Relaxed structures from a DFT study of CH2C(O)CC(CH)O adsorbed on Mo(110)

They can include metastable forms and reference structures, such as a clean host or a free molecule. Learned potentials proposed many of the starting structures, and made any amorphous part.

A slab (C5H3Mo64O2), relaxed in rev-vdW-DF2 with the first 32 atoms held:
74
Lattice="10.9074 0 0 -3.6358 10.2836 0 0 0 22.5" pbc="T T F"
Mo 0 0 6
Mo 2.727 0 6
Mo 5.454 0 6
Mo 8.181 0 6
Mo -0.909 2.571 6
Mo 1.818 2.571 6
Mo 4.545 2.571 6
Mo 7.272 2.571 6
Mo -1.818 5.142 6
Mo 0.909 5.142 6
Mo 3.636 5.142 6
Mo 6.363 5.142 6
Mo -2.727 7.713 6
Mo 0 7.713 6
Mo 2.727 7.713 6
Mo 5.454 7.713 6
Mo 0.909 1.285 8.226
Mo 3.636 1.285 8.226
Mo 6.363 1.285 8.226
Mo 9.089 1.285 8.226
Mo 0 3.856 8.226
Mo 2.727 3.856 8.226
Mo 5.454 3.856 8.226
Mo 8.181 3.856 8.226
Mo -0.909 6.427 8.226
Mo 1.818 6.427 8.226
Mo 4.545 6.427 8.226
Mo 7.272 6.427 8.226
Mo -1.818 8.998 8.226
Mo 0.909 8.998 8.226
Mo 3.636 8.998 8.226
Mo 6.363 8.998 8.226
Mo 0.023 0.005 10.448
Mo 8.193 0.025 10.408
Mo 4.54 2.556 10.443
Mo 3.624 5.12 10.447
Mo 6.346 5.128 10.446
Mo -0.909 2.575 10.456
Mo 1.816 2.56 10.467
Mo 7.265 2.574 10.454
Mo 0.889 5.132 10.451
Mo 9.075 5.15 10.476
Mo 0.008 7.713 10.485
Mo 2.743 7.689 10.501
Mo 5.457 7.7 10.492
Mo 8.176 7.719 10.49
Mo -0.889 10.264 10.469
Mo 1.817 10.279 10.467
Mo 0.898 1.286 12.586
Mo 3.633 1.266 12.611
Mo 6.354 1.314 12.58
Mo 9.106 1.315 12.569
Mo 2.736 3.805 12.56
Mo 0.004 3.857 12.601
Mo 5.453 3.862 12.603
Mo 8.184 3.861 12.609
Mo -0.825 6.39 12.618
Mo 1.788 6.432 12.641
Mo 3.627 9.068 12.622
Mo 6.33 9.089 12.617
Mo 4.574 6.3 12.737
Mo 7.318 6.377 12.676
Mo -1.85 8.959 12.676
Mo 0.87 9.032 12.672
C 4.989 7.974 14.124
C 7.497 7.982 14.135
O 3.131 6.591 14.343
C 3.6 7.874 14.565
H -2.532 8.229 14.784
C 2.684 8.94 14.783
C 6.241 8.143 14.956
H 1.651 8.64 15.045
H 3.039 9.828 15.311
O 6.219 8.416 16.15

A slab (C5H3Mo64O2), relaxed in rev-vdW-DF2 with the first 32 atoms held:
74
Lattice="10.9074 0 0 -3.6358 10.2836 0 0 0 22.5" pbc="T T F"
Mo 0 0 6
Mo 2.727 0 6
Mo 5.454 0 6
Mo 8.181 0 6
Mo -0.909 2.571 6
Mo 1.818 2.571 6
Mo 4.545 2.571 6
Mo 7.272 2.571 6
Mo -1.818 5.142 6
Mo 0.909 5.142 6
Mo 3.636 5.142 6
Mo 6.363 5.142 6
Mo -2.727 7.713 6
Mo 0 7.713 6
Mo 2.727 7.713 6
Mo 5.454 7.713 6
Mo 0.909 1.285 8.226
Mo 3.636 1.285 8.226
Mo 6.363 1.285 8.226
Mo 9.089 1.285 8.226
Mo 0 3.856 8.226
Mo 2.727 3.856 8.226
Mo 5.454 3.856 8.226
Mo 8.181 3.856 8.226
Mo -0.909 6.427 8.226
Mo 1.818 6.427 8.226
Mo 4.545 6.427 8.226
Mo 7.272 6.427 8.226
Mo -1.818 8.998 8.226
Mo 0.909 8.998 8.226
Mo 3.636 8.998 8.226
Mo 6.363 8.998 8.226
Mo 0 0 10.445
Mo 2.735 0.03 10.423
Mo 1.819 2.58 10.43
Mo 6.351 5.097 10.421
Mo 5.464 0.007 10.46
Mo 4.543 2.563 10.454
Mo 7.272 2.558 10.456
Mo 9.988 2.585 10.477
Mo 3.627 5.147 10.463
Mo 9.076 5.142 10.533
Mo 0.89 5.17 10.485
Mo -2.713 7.71 10.507
Mo -0.002 7.733 10.457
Mo 2.733 7.714 10.453
Mo 5.461 7.702 10.464
Mo 4.56 10.279 10.469
Mo 9.075 1.248 12.571
Mo 0.909 1.254 12.594
Mo 3.624 1.293 12.581
Mo 6.361 1.3 12.601
Mo 0.07 3.749 12.604
Mo 2.704 3.838 12.585
Mo 5.476 3.813 12.572
Mo 7.158 6.329 12.614
Mo 1.82 6.427 12.647
Mo 4.48 6.407 12.605
Mo 0.952 9.031 12.551
Mo 3.657 8.969 12.595
Mo -1.838 9.104 12.611
Mo 8.152 3.873 12.748
Mo 6.348 9.003 12.736
Mo -0.781 6.573 12.865
O -1.154 3.81 14.314
C 8.445 5.751 14.314
O -1.624 7.96 14.346
C 6.839 7.721 14.371
C 8.152 7.16 14.492
C -1.204 5.152 14.637
C -0.005 5.85 14.993
H 6.082 7.378 15.092
H 0.86 5.218 15.219
H -0.093 6.756 15.592

A slab (C5H3Mo64O2), relaxed in rev-vdW-DF2 with the first 32 atoms held:
74
Lattice="10.9074 0 0 -3.6358 10.2836 0 0 0 22.5" pbc="T T F"
Mo 0 0 6
Mo 2.727 0 6
Mo 5.454 0 6
Mo 8.181 0 6
Mo -0.909 2.571 6
Mo 1.818 2.571 6
Mo 4.545 2.571 6
Mo 7.272 2.571 6
Mo -1.818 5.142 6
Mo 0.909 5.142 6
Mo 3.636 5.142 6
Mo 6.363 5.142 6
Mo -2.727 7.713 6
Mo 0 7.713 6
Mo 2.727 7.713 6
Mo 5.454 7.713 6
Mo 0.909 1.285 8.226
Mo 3.636 1.285 8.226
Mo 6.363 1.285 8.226
Mo 9.089 1.285 8.226
Mo 0 3.856 8.226
Mo 2.727 3.856 8.226
Mo 5.454 3.856 8.226
Mo 8.181 3.856 8.226
Mo -0.909 6.427 8.226
Mo 1.818 6.427 8.226
Mo 4.545 6.427 8.226
Mo 7.272 6.427 8.226
Mo -1.818 8.998 8.226
Mo 0.909 8.998 8.226
Mo 3.636 8.998 8.226
Mo 6.363 8.998 8.226
Mo 5.491 0.031 10.421
Mo 8.194 0.013 10.437
Mo 8.168 7.699 10.445
Mo 2.736 0.001 10.474
Mo -0.904 2.562 10.462
Mo 1.82 2.57 10.464
Mo 4.541 2.587 10.453
Mo 7.273 2.588 10.467
Mo 0.897 5.133 10.457
Mo 6.351 5.138 10.455
Mo 9.088 5.125 10.464
Mo 3.616 5.154 10.484
Mo -0.019 7.7 10.503
Mo 2.72 7.7 10.476
Mo 5.423 7.723 10.457
Mo -3.624 10.275 10.459
Mo 0.867 1.305 12.618
Mo 3.603 1.269 12.639
Mo 6.363 1.303 12.587
Mo 9.105 1.284 12.579
Mo 2.706 3.821 12.607
Mo -0.007 3.866 12.612
Mo 5.42 3.853 12.607
Mo 8.163 3.871 12.592
Mo 4.588 6.404 12.621
Mo 7.206 6.431 12.563
Mo 0.946 9.043 12.563
Mo 6.387 9.019 12.596
Mo -0.887 6.37 12.667
Mo -1.954 8.994 12.748
Mo 3.685 9.103 12.719
Mo 1.754 6.325 12.758
O 3.351 7.336 14.119
C -0.407 9.868 14.131
O -1.323 7.683 14.334
C 1.077 7.74 14.343
C -0.166 8.446 14.44
C 2.387 8.297 14.501
H 3.303 0.368 14.916
C 2.983 9.553 14.881
H 5.937 0.057 15.218
H 3.918 9.491 15.45

A slab (C5H3Mo64O2), relaxed in rev-vdW-DF2 with the first 32 atoms held:
74
Lattice="10.9074 0 0 -3.6358 10.2836 0 0 0 22.5" pbc="T T F"
Mo 0 0 6
Mo 2.727 0 6
Mo 5.454 0 6
Mo 8.181 0 6
Mo -0.909 2.571 6
Mo 1.818 2.571 6
Mo 4.545 2.571 6
Mo 7.272 2.571 6
Mo -1.818 5.142 6
Mo 0.909 5.142 6
Mo 3.636 5.142 6
Mo 6.363 5.142 6
Mo -2.727 7.713 6
Mo 0 7.713 6
Mo 2.727 7.713 6
Mo 5.454 7.713 6
Mo 0.909 1.285 8.226
Mo 3.636 1.285 8.226
Mo 6.363 1.285 8.226
Mo 9.089 1.285 8.226
Mo 0 3.856 8.226
Mo 2.727 3.856 8.226
Mo 5.454 3.856 8.226
Mo 8.181 3.856 8.226
Mo -0.909 6.427 8.226
Mo 1.818 6.427 8.226
Mo 4.545 6.427 8.226
Mo 7.272 6.427 8.226
Mo -1.818 8.998 8.226
Mo 0.909 8.998 8.226
Mo 3.636 8.998 8.226
Mo 6.363 8.998 8.226
Mo 1.804 2.577 10.443
Mo 7.298 2.575 10.446
Mo 6.371 5.14 10.447
Mo -2.721 7.712 10.431
Mo -0.006 7.705 10.44
Mo -0.898 10.282 10.446
Mo 8.176 0.015 10.529
Mo 10.894 0.001 10.47
Mo -0.911 2.58 10.459
Mo 4.56 2.568 10.458
Mo -1.809 5.142 10.457
Mo 0.904 5.137 10.465
Mo 3.642 5.129 10.453
Mo 2.707 7.704 10.46
Mo 5.436 7.708 10.478
Mo 1.845 10.26 10.518
Mo 0.935 1.314 12.557
Mo 3.577 1.345 12.592
Mo -0.004 3.848 12.599
Mo 8.204 3.826 12.586
Mo 2.746 3.875 12.598
Mo 5.47 3.875 12.604
Mo -0.904 6.442 12.579
Mo 1.821 6.398 12.557
Mo 4.615 6.356 12.633
Mo 7.301 6.45 12.584
Mo -1.762 9.004 12.602
Mo 6.501 8.983 12.606
Mo 9.07 1.302 12.719
Mo 6.388 1.393 12.713
Mo 0.794 9.028 12.716
Mo 3.663 8.746 12.857
C 4.849 0.546 14.119
O 6.04 10.186 14.324
C 7.325 0.2 14.357
O 2.113 8.611 14.404
C 2.35 9.979 14.415
C 4.814 9.649 14.642
C 4.728 8.247 14.942
H 4.327 1.004 14.983
H 5.687 7.754 15.132
H 3.895 7.893 15.55

A slab (C5H3Mo64O2), relaxed in rev-vdW-DF2 with the first 32 atoms held:
74
Lattice="10.9074 0 0 -3.6358 10.2836 0 0 0 22.5" pbc="T T F"
Mo 0 0 6
Mo 2.727 0 6
Mo 5.454 0 6
Mo 8.181 0 6
Mo -0.909 2.571 6
Mo 1.818 2.571 6
Mo 4.545 2.571 6
Mo 7.272 2.571 6
Mo -1.818 5.142 6
Mo 0.909 5.142 6
Mo 3.636 5.142 6
Mo 6.363 5.142 6
Mo -2.727 7.713 6
Mo 0 7.713 6
Mo 2.727 7.713 6
Mo 5.454 7.713 6
Mo 0.909 1.285 8.226
Mo 3.636 1.285 8.226
Mo 6.363 1.285 8.226
Mo 9.089 1.285 8.226
Mo 0 3.856 8.226
Mo 2.727 3.856 8.226
Mo 5.454 3.856 8.226
Mo 8.181 3.856 8.226
Mo -0.909 6.427 8.226
Mo 1.818 6.427 8.226
Mo 4.545 6.427 8.226
Mo 7.272 6.427 8.226
Mo -1.818 8.998 8.226
Mo 0.909 8.998 8.226
Mo 3.636 8.998 8.226
Mo 6.363 8.998 8.226
Mo 1.831 2.572 10.441
Mo 6.373 5.133 10.447
Mo -1.814 5.164 10.437
Mo 1.811 10.25 10.429
Mo 2.724 0.003 10.461
Mo 10.898 0.022 10.483
Mo -0.897 2.582 10.451
Mo 4.552 2.57 10.46
Mo 7.282 2.565 10.485
Mo 0.923 5.147 10.461
Mo 3.654 5.132 10.476
Mo -0.005 7.71 10.459
Mo 2.727 7.7 10.452
Mo 5.439 7.707 10.456
Mo 8.174 7.718 10.465
Mo 4.547 10.268 10.532
Mo 0.058 3.876 12.547
Mo 3.572 1.264 12.582
Mo 6.281 1.279 12.629
Mo 2.727 3.82 12.608
Mo 8.169 3.925 12.602
Mo -0.893 6.431 12.601
Mo 1.825 6.441 12.591
Mo 4.561 6.394 12.567
Mo 7.306 6.39 12.606
Mo -1.781 8.958 12.606
Mo 0.94 8.974 12.589
Mo 0.915 1.248 12.659
Mo 9.189 1.46 12.746
Mo 5.41 3.847 12.674
Mo 6.466 8.902 12.712
Mo 3.56 9.038 12.754
C 10.301 0.282 14.229
C 7.67 0.506 14.238
O 5.106 8.693 14.331
O 8.504 2.733 14.406
C 5.29 10.072 14.397
C 7.433 1.893 14.553
C 6.095 2.415 14.657
H 6.053 3.506 14.882
H 0.043 0.451 15.102
H 5.379 1.836 15.247
